Relaxed crystal structures

KCrF3 (C2/m), relaxed in r2SCAN:
{"group": "C2/m", "cell": {"a": 7.894, "b": 8.631, "c": 5.806, "beta": 132.94}, "sites": [["K", "4g", 0, 0.2478, 0], ["Cr", "2c", 0, 0, 0.5], ["Cr", "2d", 0, 0.5, 0.5], ["F", "4h", 0, 0.2279, 0.5], ["F", "4i", 0.2082, 0, 0.4159], ["F", "4i", 0.3104, 0, 0.0439]]}

KMnCrF6 (F-43m), relaxed in r2SCAN:
{"group": "F-43m", "cell": {"a": 8.008}, "sites": [["K", "4a", 0, 0, 0], ["Mn", "4c", 0.25, 0.25, 0.25], ["Cr", "4d", 0.75, 0.75, 0.75], ["F", "24g", 0.51, 0.25, 0.25]]}

KPtCrF6 (F-43m), relaxed in r2SCAN:
{"group": "F-43m", "cell": {"a": 8.207}, "sites": [["K", "4a", 0, 0, 0], ["Pt", "4c", 0.25, 0.25, 0.25], ["Cr", "4d", 0.75, 0.75, 0.75], ["F", "24g", 0.5164, 0.25, 0.25]]}
